Relaxed structures from a DFT study of Cu(hfac)(vtms) adsorbed on Al-terminated θ-CuAl2(001) precovered with 5.5 CH3 per nm²

They can include metastable forms and reference structures, such as a clean host or a free molecule. Learned potentials proposed many of the starting structures, and made any amorphous part.

A slab (Al80C20Cu31F6H43O2Si), relaxed in rev-vdW-DF2 with the first 60 atoms held:
183
Lattice="13.5152 0 0 0 13.5152 0 0 0 27.5" pbc="T T F"
Al 2.275 0.068 6
Al 5.474 0.428 6
Al 13.447 2.275 6
Al 3.131 2.635 6
Al 7.681 2.771 6
Al 10.88 3.131 6
Al 5.338 4.978 6
Al 8.537 5.338 6
Al 13.087 5.474 6
Al 2.771 5.834 6
Al 10.744 7.681 6
Al 0.428 8.041 6
Al 4.978 8.177 6
Al 8.177 8.537 6
Al 2.635 10.384 6
Al 5.834 10.744 6
Al 10.384 10.88 6
Al 0.068 11.24 6
Al 8.041 13.087 6
Al 11.24 13.447 6
Cu 0 0 7.218
Cu 9.461 1.352 7.218
Cu 5.406 2.703 7.218
Cu 1.352 4.055 7.218
Cu 10.812 5.406 7.218
Cu 6.758 6.758 7.218
Cu 2.703 8.109 7.218
Cu 12.164 9.461 7.218
Cu 8.109 10.812 7.218
Cu 4.055 12.164 7.218
Al 3.987 0.924 8.435
Al 7.186 1.284 8.435
Al 11.736 1.419 8.435
Al 1.419 1.779 8.435
Al 9.393 3.627 8.435
Al 12.591 3.987 8.435
Al 3.627 4.122 8.435
Al 6.826 4.482 8.435
Al 1.284 6.33 8.435
Al 4.482 6.69 8.435
Al 9.033 6.826 8.435
Al 12.232 7.186 8.435
Al 6.69 9.033 8.435
Al 9.889 9.393 8.435
Al 0.924 9.529 8.435
Al 4.122 9.889 8.435
Al 12.096 11.736 8.435
Al 1.779 12.096 8.435
Al 6.33 12.232 8.435
Al 9.529 12.591 8.435
Cu 0 0 9.653
Cu 9.461 1.352 9.653
Cu 5.406 2.703 9.653
Cu 1.352 4.055 9.653
Cu 10.812 5.406 9.653
Cu 6.758 6.758 9.653
Cu 2.703 8.109 9.653
Cu 12.164 9.461 9.653
Cu 8.109 10.812 9.653
Cu 4.055 12.164 9.653
Al 2.583 10.41 10.731
Al 5.488 0.432 10.841
Al 3.124 2.592 10.777
Al 7.69 2.75 10.826
Al 8.534 5.319 10.815
Al 4.976 8.155 10.789
Al 5.83 10.726 10.799
Al 10.406 10.876 10.79
Al 8.016 13.105 10.827
Al 11.267 13.461 10.834
Al 2.275 0.008 10.873
Al 13.389 2.275 10.863
Al 5.296 4.979 10.852
Al 13.083 5.479 10.93
Al 2.8 5.826 10.857
Al 10.757 7.667 10.902
Al 0.427 8.001 10.937
Al 8.261 8.511 10.858
Al 0.021 11.247 10.871
Al 10.854 3.116 10.967
Cu 5.349 2.687 12.119
Cu 1.398 4.04 12.087
Cu 6.747 6.745 12.087
Cu 2.731 8.088 12.09
Cu 12.176 9.437 12.148
Cu 8.087 10.82 12.097
Cu 4.117 12.155 12.07
Cu 9.489 1.317 12.169
Cu 10.755 5.361 12.16
Cu 13.51 13.418 12.22
Al 1.531 1.663 12.941
Al 9.715 12.465 12.934
Al 6.934 4.356 12.958
Al 6.588 9.085 12.959
Al 1.099 9.8 12.98
Al 7.18 1.213 13.148
Al 12.621 3.969 13.146
Al 4.028 9.942 13.099
Al 4.093 0.834 13.235
Al 1.455 6.264 13.201
Al 11.941 7.221 13.314
Al 9.977 9.715 13.348
Al 8.812 6.32 13.441
Al 4.659 7.19 13.419
Al 6.291 12.065 13.362
Al 9.496 3.468 13.468
Al 3.425 3.578 13.452
Al 2.067 12.266 13.534
Al 11.586 0.787 13.57
Al 12.374 11.523 13.585
O 4.141 0.323 14.978
C 13.074 3.613 15.054
O 6.088 11.641 15.124
H 13.467 2.599 15.205
C 1.498 6.638 15.157
Cu 6.154 0.49 15.302
H 0.379 4.304 15.289
C 11.958 7.209 15.3
H 1.486 7.727 15.323
C 9.51 9.9 15.291
C 3.179 12.824 15.335
C 3.585 3.587 15.434
C 8.548 6.623 15.393
C 4.809 6.819 15.357
H 8.417 9.879 15.397
C 9.665 3.502 15.453
H 2.461 6.262 15.521
C 12.623 10.947 15.494
C 11.684 0.696 15.568
H 4.496 5.81 15.638
H 5.861 6.941 15.643
H 8.218 7.644 15.617
H 10.999 7.611 15.642
H 12.231 9.925 15.58
H 9.846 10.902 15.601
H 7.751 5.934 15.711
H 12.056 6.187 15.695
H 12.755 7.832 15.722
H 3.446 2.548 15.759
H 8.651 3.642 15.845
H 12.256 3.773 15.767
H 4.586 3.898 15.761
H 10.267 4.353 15.8
H 0.708 6.184 15.76
H 0.163 10.922 15.795
C 5.069 11.164 15.849
H 10.819 0.131 15.949
H 12.596 0.154 15.852
H 10.078 2.583 15.881
H 2.832 4.207 15.941
H 4.208 7.537 15.931
C 3.783 11.6 15.908
F 1.621 1.025 15.985
H 9.437 6.402 15.997
H 9.95 9.176 15.987
H 11.712 1.666 16.071
H 12.081 11.579 16.211
F 6.376 9.219 16.324
H 8.386 1.366 16.382
H 6.572 3.751 16.446
H 8.155 13.044 16.401
C 2.291 13.432 16.416
C 7.724 0.521 16.588
H 3.131 11.035 16.576
C 5.544 10.144 16.868
F 1.351 12.556 16.857
C 6.587 0.681 17.375
F 2.996 0.309 17.511
C 6.719 3.821 17.535
F 4.537 9.481 17.479
H 7.767 4.098 17.719
H 6.111 13.271 17.733
F 6.266 10.768 17.845
H 6.088 4.647 17.9
H 3.784 2.592 18.242
Si 6.256 2.226 18.425
C 4.493 2.348 19.044
H 4.155 1.423 19.532
H 8.45 1.942 19.587
H 4.449 3.156 19.791
C 7.399 2.002 19.907
H 7.162 1.083 20.464
H 7.3 2.851 20.601

A slab (Al80C20Cu31F6H43O2Si), relaxed in rev-vdW-DF2 with the first 60 atoms held:
183
Lattice="13.5152 0 0 0 13.5152 0 0 0 27.5" pbc="T T F"
Al 2.275 0.068 6
Al 5.474 0.428 6
Al 13.447 2.275 6
Al 3.131 2.635 6
Al 7.681 2.771 6
Al 10.88 3.131 6
Al 5.338 4.978 6
Al 8.537 5.338 6
Al 13.087 5.474 6
Al 2.771 5.834 6
Al 10.744 7.681 6
Al 0.428 8.041 6
Al 4.978 8.177 6
Al 8.177 8.537 6
Al 2.635 10.384 6
Al 5.834 10.744 6
Al 10.384 10.88 6
Al 0.068 11.24 6
Al 8.041 13.087 6
Al 11.24 13.447 6
Cu 0 0 7.218
Cu 9.461 1.352 7.218
Cu 5.406 2.703 7.218
Cu 1.352 4.055 7.218
Cu 10.812 5.406 7.218
Cu 6.758 6.758 7.218
Cu 2.703 8.109 7.218
Cu 12.164 9.461 7.218
Cu 8.109 10.812 7.218
Cu 4.055 12.164 7.218
Al 3.987 0.924 8.435
Al 7.186 1.284 8.435
Al 11.736 1.419 8.435
Al 1.419 1.779 8.435
Al 9.393 3.627 8.435
Al 12.591 3.987 8.435
Al 3.627 4.122 8.435
Al 6.826 4.482 8.435
Al 1.284 6.33 8.435
Al 4.482 6.69 8.435
Al 9.033 6.826 8.435
Al 12.232 7.186 8.435
Al 6.69 9.033 8.435
Al 9.889 9.393 8.435
Al 0.924 9.529 8.435
Al 4.122 9.889 8.435
Al 12.096 11.736 8.435
Al 1.779 12.096 8.435
Al 6.33 12.232 8.435
Al 9.529 12.591 8.435
Cu 0 0 9.653
Cu 9.461 1.352 9.653
Cu 5.406 2.703 9.653
Cu 1.352 4.055 9.653
Cu 10.812 5.406 9.653
Cu 6.758 6.758 9.653
Cu 2.703 8.109 9.653
Cu 12.164 9.461 9.653
Cu 8.109 10.812 9.653
Cu 4.055 12.164 9.653
Al 5.552 0.407 10.719
Al 11.193 13.384 10.696
Al 2.319 0.182 10.766
Al 13.426 2.308 10.778
Al 10.871 3.134 10.804
Al 2.858 5.802 10.843
Al 10.665 7.701 10.815
Al 0.421 8.036 10.822
Al 4.982 8.21 10.783
Al 2.675 10.411 10.816
Al 0.095 11.257 10.807
Al 3.121 2.66 10.889
Al 7.687 2.811 10.901
Al 5.332 4.961 10.898
Al 8.534 5.317 10.925
Al 13.066 5.42 10.897
Al 8.176 8.551 10.872
Al 5.854 10.776 10.869
Al 10.352 10.823 10.865
Al 8.097 13.033 10.851
Cu 0.03 0.046 12.047
Cu 9.441 1.312 12.098
Cu 5.396 2.648 12.124
Cu 6.735 6.765 12.115
Cu 2.721 8.149 12.104
Cu 12.171 9.53 12.145
Cu 4.105 12.209 12.07
Cu 1.32 4.054 12.152
Cu 10.84 5.366 12.165
Cu 8.147 10.846 12.268
Al 11.769 1.526 12.896
Al 11.893 11.993 12.918
Al 7.138 0.977 12.962
Al 1.274 6.386 12.959
Al 12.27 7.239 12.952
Al 6.541 9.093 12.958
Al 1.003 9.74 13.002
Al 1.828 12.254 12.997
Al 9.04 6.865 13.104
Al 3.577 3.959 13.237
Al 6.73 4.516 13.178
Al 4.019 9.992 13.253
Al 4.47 0.714 13.355
Al 0.992 1.897 13.37
Al 9.802 3.427 13.401
Al 4.599 7.142 13.393
Al 12.636 4.086 13.515
Al 10.163 10.066 13.594
Al 6.188 11.931 13.572
Al 9.316 12.796 13.62
C 0.131 7.121 14.662
H 0.453 8.148 14.897
O 4.017 10.547 15.005
O 4.199 0.747 15.104
C 9.221 7.021 15.074
Cu 2.036 10.945 15.125
C 3.374 4.006 15.209
C 6.78 4.393 15.157
H 0.809 6.439 15.215
H 12.695 6.935 15.202
C 1.034 1.46 15.315
C 9.685 3.115 15.373
H 9.055 5.994 15.433
C 4.244 7.165 15.357
H 10.224 7.317 15.407
C 5.243 11.269 15.415
H 1.775 0.679 15.532
H 3.297 2.952 15.509
H 6.447 3.4 15.49
C 12.734 4.304 15.514
H 2.438 4.509 15.497
H 6.061 5.141 15.517
F 6.562 9.19 15.478
H 0.033 1.075 15.572
H 10.489 2.414 15.644
H 8.733 2.642 15.644
H 7.741 4.616 15.624
H 3.383 6.541 15.63
H 8.483 7.672 15.56
H 4 8.207 15.613
C 10.413 9.922 15.576
H 13.434 12.303 15.589
C 9.15 13.153 15.584
H 8.352 0.351 15.838
H 4.204 4.448 15.768
H 11.177 9.164 15.811
H 10.106 0.067 15.931
H 0.222 4.558 15.887
H 12.018 5.043 15.909
H 10.778 10.892 15.944
H 1.25 2.32 15.961
H 12.469 3.334 15.959
H 9.816 4.023 15.977
H 5.101 6.864 15.977
H 9.497 9.671 16.127
H 13.196 10.553 16.118
C 0.328 11.438 16.125
H 8.97 12.231 16.15
C 4.548 0.113 16.217
C 6.083 10.264 16.21
C 4.969 12.36 16.401
F 7.181 10.852 16.74
C 1.357 11.563 17.051
H 1.808 12.562 17.145
H 2.478 8.403 17.245
F 5.404 9.691 17.241
F 5.237 2.122 17.273
H 0.695 8.337 17.339
C 4.45 1.026 17.437
H 5.173 12.119 17.445
F 3.18 1.478 17.63
C 1.611 8.594 17.895
Si 1.564 10.37 18.503
F 4.831 0.433 18.592
H 1.676 7.901 18.749
H 4.016 10.598 18.944
H 12.629 10.377 18.999
C 3.091 10.816 19.491
C 0.028 10.614 19.565
H 3.092 11.885 19.753
H 13.46 11.654 19.914
H 3.114 10.243 20.431
H 0.057 9.961 20.451

A slab (Al80C20Cu31F6H43O2Si), relaxed in rev-vdW-DF2 with the first 60 atoms held:
183
Lattice="13.5152 0 0 0 13.5152 0 0 0 27.5" pbc="T T F"
Al 2.275 0.068 6
Al 5.474 0.428 6
Al 13.447 2.275 6
Al 3.131 2.635 6
Al 7.681 2.771 6
Al 10.88 3.131 6
Al 5.338 4.978 6
Al 8.537 5.338 6
Al 13.087 5.474 6
Al 2.771 5.834 6
Al 10.744 7.681 6
Al 0.428 8.041 6
Al 4.978 8.177 6
Al 8.177 8.537 6
Al 2.635 10.384 6
Al 5.834 10.744 6
Al 10.384 10.88 6
Al 0.068 11.24 6
Al 8.041 13.087 6
Al 11.24 13.447 6
Cu 0 0 7.218
Cu 9.461 1.352 7.218
Cu 5.406 2.703 7.218
Cu 1.352 4.055 7.218
Cu 10.812 5.406 7.218
Cu 6.758 6.758 7.218
Cu 2.703 8.109 7.218
Cu 12.164 9.461 7.218
Cu 8.109 10.812 7.218
Cu 4.055 12.164 7.218
Al 3.987 0.924 8.435
Al 7.186 1.284 8.435
Al 11.736 1.419 8.435
Al 1.419 1.779 8.435
Al 9.393 3.627 8.435
Al 12.591 3.987 8.435
Al 3.627 4.122 8.435
Al 6.826 4.482 8.435
Al 1.284 6.33 8.435
Al 4.482 6.69 8.435
Al 9.033 6.826 8.435
Al 12.232 7.186 8.435
Al 6.69 9.033 8.435
Al 9.889 9.393 8.435
Al 0.924 9.529 8.435
Al 4.122 9.889 8.435
Al 12.096 11.736 8.435
Al 1.779 12.096 8.435
Al 6.33 12.232 8.435
Al 9.529 12.591 8.435
Cu 0 0 9.653
Cu 9.461 1.352 9.653
Cu 5.406 2.703 9.653
Cu 1.352 4.055 9.653
Cu 10.812 5.406 9.653
Cu 6.758 6.758 9.653
Cu 2.703 8.109 9.653
Cu 12.164 9.461 9.653
Cu 8.109 10.812 9.653
Cu 4.055 12.164 9.653
Al 2.3 0.14 10.743
Al 11.213 13.368 10.737
Al 7.656 2.733 10.818
Al 5.264 4.978 10.757
Al 8.543 5.274 10.759
Al 2.705 5.848 10.849
Al 10.807 7.664 10.844
Al 4.971 8.24 10.76
Al 8.25 8.541 10.758
Al 5.86 10.788 10.826
Al 5.502 0.435 10.916
Al 13.485 2.274 10.9
Al 3.133 2.706 10.874
Al 10.858 3.129 10.862
Al 13.094 5.499 10.874
Al 0.417 8.002 10.864
Al 2.658 10.384 10.858
Al 10.378 10.806 10.881
Al 0.031 11.238 10.898
Al 8.011 13.083 10.912
Cu 5.381 2.733 12.121
Cu 10.779 5.406 12.135
Cu 6.758 6.754 12.07
Cu 2.733 8.101 12.13
Cu 8.122 10.793 12.127
Cu 0.004 13.511 12.123
Cu 9.393 1.363 12.156
Cu 1.368 4.06 12.215
Cu 12.144 9.447 12.204
Cu 4.125 12.146 12.164
Al 3.7 0.982 12.973
Al 11.695 1.355 13.039
Al 12.537 3.883 13.014
Al 7.055 4.506 12.957
Al 4.521 6.463 12.973
Al 8.996 7.051 12.961
Al 6.461 9 12.957
Al 0.974 9.621 12.997
Al 1.822 12.142 13.043
Al 9.81 12.536 12.977
Al 7.314 1.851 13.45
Al 9.661 3.581 13.547
Al 1.898 6.145 13.504
Al 11.613 7.37 13.502
Al 6.185 11.629 13.488
Al 1.122 1.819 13.584
Al 3.609 3.82 13.571
Al 9.898 9.685 13.556
Al 3.83 9.912 13.563
Al 12.383 11.686 13.569
C 6.959 1.609 15.385
C 1.621 6.458 15.446
C 11.877 7.074 15.447
C 6.457 11.875 15.439
C 10.002 3.545 15.523
C 3.537 9.877 15.546
C 9.713 9.953 15.531
C 12.812 11.599 15.524
H 6.032 1.051 15.572
C 0.731 1.83 15.551
C 3.775 3.602 15.557
H 12.397 6.133 15.671
H 7.664 7.312 15.738
H 1.088 7.396 15.654
H 7.39 12.405 15.672
H 13.354 1.227 15.787
H 6.826 2.621 15.799
H 10.613 2.677 15.815
H 10.534 4.454 15.847
H 2.563 9.443 15.817
H 9.55 11.003 15.81
H 0.198 12.183 15.773
H 7.779 1.122 15.927
H 4.036 2.577 15.859
H 0.557 2.852 15.927
H 4.583 4.274 15.896
H 1.084 5.637 15.942
H 2.623 6.535 15.898
H 10.873 7.021 15.899
H 12.423 7.894 15.938
H 8.832 9.378 15.863
H 12.985 10.56 15.85
H 6.525 10.864 15.873
H 5.623 12.399 15.927
H 4.324 9.267 16.022
H 3.591 10.888 15.978
H 1.583 1.409 16.11
H 9.049 3.484 16.074
H 2.855 3.894 16.084
H 8.366 5.713 16.093
H 6.596 5.944 16.101
H 10.589 9.581 16.082
H 11.974 11.999 16.112
C 7.56 6.411 16.367
F 9.903 13.416 16.645
H 6.156 4.141 17.824
F 12.911 4.787 17.945
H 6.504 9.104 17.942
C 9.868 13.469 18.014
H 9.531 8.498 18.136
Si 7.626 6.895 18.186
H 5.3 7.819 18.215
C 9.869 1.435 18.45
H 10.11 6.836 18.438
F 8.761 12.826 18.414
O 8.718 1.959 18.491
C 6.296 8.184 18.513
F 10.941 12.787 18.468
H 12.012 1.437 18.585
C 11.113 2.042 18.663
C 9.312 7.558 18.665
C 11.243 3.411 18.926
Cu 8.448 3.845 18.864
C 6.511 4.255 18.855
C 12.663 4.007 19.031
F 0.116 3.064 19.083
O 10.327 4.277 19.06
C 7.241 5.383 19.25
H 6.019 3.601 19.582
H 6.249 8.459 19.577
H 9.351 7.766 19.746
F 12.781 4.783 20.127
H 7.338 5.538 20.337

A slab (Al80C20Cu31F6H43O2Si), relaxed in rev-vdW-DF2 with the first 60 atoms held:
183
Lattice="13.5152 0 0 0 13.5152 0 0 0 35" pbc="T T F"
Al 2.275 0.068 6
Al 5.474 0.428 6
Al 13.447 2.275 6
Al 3.131 2.635 6
Al 7.681 2.771 6
Al 10.88 3.131 6
Al 5.338 4.978 6
Al 8.537 5.338 6
Al 13.087 5.474 6
Al 2.771 5.834 6
Al 10.744 7.681 6
Al 0.428 8.041 6
Al 4.978 8.177 6
Al 8.177 8.537 6
Al 2.635 10.384 6
Al 5.834 10.744 6
Al 10.384 10.88 6
Al 0.068 11.24 6
Al 8.041 13.087 6
Al 11.24 13.447 6
Cu 0 0 7.218
Cu 9.461 1.352 7.218
Cu 5.406 2.703 7.218
Cu 1.352 4.055 7.218
Cu 10.812 5.406 7.218
Cu 6.758 6.758 7.218
Cu 2.703 8.109 7.218
Cu 12.164 9.461 7.218
Cu 8.109 10.812 7.218
Cu 4.055 12.164 7.218
Al 3.987 0.924 8.435
Al 7.186 1.284 8.435
Al 11.736 1.419 8.435
Al 1.419 1.779 8.435
Al 9.393 3.627 8.435
Al 12.591 3.987 8.435
Al 3.627 4.122 8.435
Al 6.826 4.482 8.435
Al 1.284 6.33 8.435
Al 4.482 6.69 8.435
Al 9.033 6.826 8.435
Al 12.232 7.186 8.435
Al 6.69 9.033 8.435
Al 9.889 9.393 8.435
Al 0.924 9.529 8.435
Al 4.122 9.889 8.435
Al 12.096 11.736 8.435
Al 1.779 12.096 8.435
Al 6.33 12.232 8.435
Al 9.529 12.591 8.435
Cu 0 0 9.653
Cu 9.461 1.352 9.653
Cu 5.406 2.703 9.653
Cu 1.352 4.055 9.653
Cu 10.812 5.406 9.653
Cu 6.758 6.758 9.653
Cu 2.703 8.109 9.653
Cu 12.164 9.461 9.653
Cu 8.109 10.812 9.653
Cu 4.055 12.164 9.653
Al 2.301 0.142 10.742
Al 11.214 13.371 10.742
Al 7.658 2.733 10.82
Al 5.265 4.975 10.761
Al 8.546 5.278 10.764
Al 2.705 5.85 10.848
Al 10.811 7.665 10.848
Al 4.969 8.239 10.765
Al 8.251 8.54 10.76
Al 5.857 10.784 10.821
Al 5.502 0.43 10.91
Al 13.486 2.274 10.895
Al 3.138 2.708 10.881
Al 10.86 3.133 10.86
Al 13.098 5.506 10.868
Al 0.417 8.011 10.87
Al 2.656 10.382 10.862
Al 10.377 10.807 10.883
Al 0.03 11.24 10.896
Al 8.012 13.086 10.906
Cu 0.001 0 12.121
Cu 5.395 2.722 12.128
Cu 10.787 5.414 12.134
Cu 6.758 6.757 12.075
Cu 2.728 8.101 12.133
Cu 8.118 10.795 12.126
Cu 9.396 1.373 12.153
Cu 1.375 4.059 12.213
Cu 12.14 9.455 12.212
Cu 4.119 12.142 12.156
Al 3.71 0.975 12.97
Al 11.696 1.366 13.042
Al 12.546 3.887 13.004
Al 7.055 4.507 12.959
Al 4.519 6.463 12.971
Al 8.996 7.05 12.972
Al 6.47 9.007 12.958
Al 0.97 9.629 13.008
Al 1.82 12.15 13.047
Al 9.796 12.543 12.97
Al 7.336 1.869 13.471
Al 1.908 6.136 13.51
Al 11.608 7.38 13.509
Al 6.18 11.642 13.475
Al 1.129 1.816 13.575
Al 9.683 3.6 13.558
Al 3.621 3.817 13.57
Al 9.89 9.695 13.566
Al 3.839 9.909 13.557
Al 12.376 11.7 13.564
C 7.094 1.606 15.422
C 11.892 7.072 15.45
C 6.412 11.902 15.428
C 0.768 1.816 15.548
C 3.804 3.563 15.548
C 9.994 3.615 15.537
C 1.628 6.45 15.451
C 3.537 9.876 15.537
C 9.705 9.949 15.544
C 12.727 11.704 15.537
H 6.136 1.126 15.665
H 12.424 6.135 15.66
H 1.097 7.388 15.659
H 7.368 12.381 15.679
H 13.353 1.28 15.793
H 3.97 2.514 15.834
H 10.973 4.041 15.804
H 2.562 9.441 15.806
H 9.54 10.998 15.832
H 0.141 12.243 15.783
H 7.906 1.024 15.881
H 7.094 2.609 15.877
H 0.682 2.841 15.943
H 4.678 4.147 15.883
H 1.086 5.629 15.943
H 2.628 6.521 15.907
H 10.893 7.002 15.909
H 12.435 7.895 15.938
H 8.829 9.366 15.876
H 12.812 10.68 15.933
H 6.409 10.899 15.881
H 5.596 12.483 15.881
H 9.941 2.599 15.96
H 9.217 4.223 16.029
H 4.321 9.27 16.02
H 3.584 10.889 15.969
H 1.597 1.32 16.08
H 2.924 3.932 16.094
H 10.583 9.577 16.092
H 11.896 12.199 16.067
H 1.054 10.906 17.761
H 2.48 10.379 18.684
C 1.388 10.506 18.73
H 0.937 9.507 18.854
H 1.094 0.485 19.15
H 12.153 12.238 19.234
H 3.42 1.075 19.71
C 1.632 13.342 19.851
Si 0.874 11.634 20.148
C 2.944 0.201 20.168
C 12.526 11.824 20.185
H 12.032 10.853 20.341
H 3.638 13.012 20.64
H 12.217 12.501 20.995
Cu 1.699 0.802 21.584
C 1.519 10.947 21.774
H 2.619 10.931 21.814
H 1.171 9.912 21.919
O 13.463 0.951 22.385
H 1.157 11.538 22.63
O 2.652 1.731 22.983
F 11.077 2.332 23.121
C 13.277 1.521 23.504
F 11.274 0.283 23.855
C 11.796 1.526 23.939
C 2.069 2.195 24.008
C 0.707 2.136 24.332
F 3.604 3.975 24.352
C 3.033 2.918 24.974
F 11.619 1.965 25.205
H 0.373 2.582 25.265
F 4.019 2.083 25.365
F 2.416 3.378 26.086

A slab (Al80C20Cu31F6H43O2Si), relaxed in rev-vdW-DF2 with the first 60 atoms held:
183
Lattice="13.5152 0 0 0 13.5152 0 0 0 35" pbc="T T F"
Al 2.275 0.068 6
Al 5.474 0.428 6
Al 13.447 2.275 6
Al 3.131 2.635 6
Al 7.681 2.771 6
Al 10.88 3.131 6
Al 5.338 4.978 6
Al 8.537 5.338 6
Al 13.087 5.474 6
Al 2.771 5.834 6
Al 10.744 7.681 6
Al 0.428 8.041 6
Al 4.978 8.177 6
Al 8.177 8.537 6
Al 2.635 10.384 6
Al 5.834 10.744 6
Al 10.384 10.88 6
Al 0.068 11.24 6
Al 8.041 13.087 6
Al 11.24 13.447 6
Cu 0 0 7.218
Cu 9.461 1.352 7.218
Cu 5.406 2.703 7.218
Cu 1.352 4.055 7.218
Cu 10.812 5.406 7.218
Cu 6.758 6.758 7.218
Cu 2.703 8.109 7.218
Cu 12.164 9.461 7.218
Cu 8.109 10.812 7.218
Cu 4.055 12.164 7.218
Al 3.987 0.924 8.435
Al 7.186 1.284 8.435
Al 11.736 1.419 8.435
Al 1.419 1.779 8.435
Al 9.393 3.627 8.435
Al 12.591 3.987 8.435
Al 3.627 4.122 8.435
Al 6.826 4.482 8.435
Al 1.284 6.33 8.435
Al 4.482 6.69 8.435
Al 9.033 6.826 8.435
Al 12.232 7.186 8.435
Al 6.69 9.033 8.435
Al 9.889 9.393 8.435
Al 0.924 9.529 8.435
Al 4.122 9.889 8.435
Al 12.096 11.736 8.435
Al 1.779 12.096 8.435
Al 6.33 12.232 8.435
Al 9.529 12.591 8.435
Cu 0 0 9.653
Cu 9.461 1.352 9.653
Cu 5.406 2.703 9.653
Cu 1.352 4.055 9.653
Cu 10.812 5.406 9.653
Cu 6.758 6.758 9.653
Cu 2.703 8.109 9.653
Cu 12.164 9.461 9.653
Cu 8.109 10.812 9.653
Cu 4.055 12.164 9.653
Al 2.301 0.142 10.742
Al 11.214 13.371 10.741
Al 7.659 2.731 10.82
Al 5.266 4.974 10.762
Al 8.546 5.277 10.762
Al 2.707 5.849 10.847
Al 10.808 7.665 10.846
Al 4.969 8.238 10.763
Al 8.249 8.54 10.763
Al 5.857 10.784 10.821
Al 5.503 0.43 10.908
Al 13.487 2.274 10.897
Al 3.138 2.707 10.882
Al 10.861 3.132 10.858
Al 13.098 5.506 10.867
Al 0.417 8.009 10.867
Al 2.655 10.382 10.86
Al 10.377 10.806 10.883
Al 0.029 11.241 10.896
Al 8.013 13.085 10.909
Cu -0.001 -0.001 12.122
Cu 5.396 2.721 12.126
Cu 10.786 5.412 12.132
Cu 6.758 6.757 12.076
Cu 2.728 8.1 12.133
Cu 8.118 10.794 12.129
Cu 9.396 1.371 12.155
Cu 1.376 4.061 12.21
Cu 12.141 9.454 12.211
Cu 4.118 12.143 12.155
Al 3.714 0.975 12.972
Al 11.697 1.367 13.042
Al 12.546 3.888 13.002
Al 7.056 4.507 12.958
Al 4.519 6.464 12.971
Al 8.998 7.048 12.971
Al 6.459 9.007 12.958
Al 0.97 9.629 13.003
Al 1.819 12.15 13.045
Al 9.803 12.54 12.972
Al 7.335 1.871 13.473
Al 1.908 6.135 13.51
Al 11.612 7.375 13.502
Al 6.177 11.642 13.476
Al 1.135 1.818 13.569
Al 9.685 3.598 13.558
Al 3.625 3.819 13.569
Al 9.892 9.69 13.565
Al 3.832 9.913 13.56
Al 12.38 11.698 13.57
C 7.094 1.611 15.425
C 11.896 7.058 15.443
C 6.414 11.906 15.428
C 0.764 1.835 15.536
C 3.819 3.561 15.545
C 9.99 3.618 15.539
C 1.633 6.434 15.454
C 3.521 9.891 15.54
C 9.706 9.941 15.544
C 12.748 11.678 15.54
H 12.43 6.121 15.648
H 6.141 1.126 15.672
H 1.102 7.37 15.672
H 7.367 12.392 15.673
H 13.334 1.327 15.782
H 3.989 2.511 15.83
H 10.968 4.045 15.807
H 2.546 9.455 15.804
H 9.533 10.988 15.832
H 0.15 12.232 15.792
H 7.912 1.036 15.883
H 7.087 2.615 15.877
H 0.705 2.864 15.926
H 4.695 4.145 15.876
H 1.094 5.608 15.94
H 2.635 6.502 15.909
H 10.896 6.982 15.899
H 12.435 7.88 15.936
H 8.834 9.351 15.875
H 12.86 10.649 15.919
H 6.42 10.903 15.882
H 5.596 12.482 15.885
H 9.935 2.603 15.962
H 9.209 4.227 16.025
H 4.305 9.288 16.028
H 3.565 10.906 15.966
H 1.575 1.322 16.078
H 2.943 3.926 16.1
H 10.588 9.576 16.09
H 11.91 12.145 16.082
F 2.28 2.515 18.693
F 3.715 0.881 18.915
F 4.379 2.95 19.119
C 3.365 2.097 19.387
C 3.025 2.022 20.894
O 2.181 1.122 21.174
H 4.354 3.643 21.355
C 3.636 2.938 21.761
H 12.878 13.1 22.383
H 0.774 11.968 22.748
Cu 1.502 0.853 22.971
C 0.216 12.868 23.028
C 3.35 2.983 23.13
F 4.979 4.76 23.322
O 2.544 2.26 23.79
C 4.068 4.031 24.006
H 2.723 11.156 24.27
C 0.355 13.438 24.301
F 3.168 4.891 24.536
H 3.606 12.69 24.471
H 13.1 0.654 24.59
F 4.711 3.425 25.03
C 2.967 11.956 24.986
Si 1.427 12.763 25.702
H 3.566 11.504 25.791
H 0.136 10.64 25.984
H 2.469 1.431 26.298
C 0.408 11.485 26.635
C 1.88 0.672 26.833
H 12.991 11.924 27.023
H 0.977 1.164 27.228
H 0.972 11.084 27.491
H 2.469 0.32 27.693
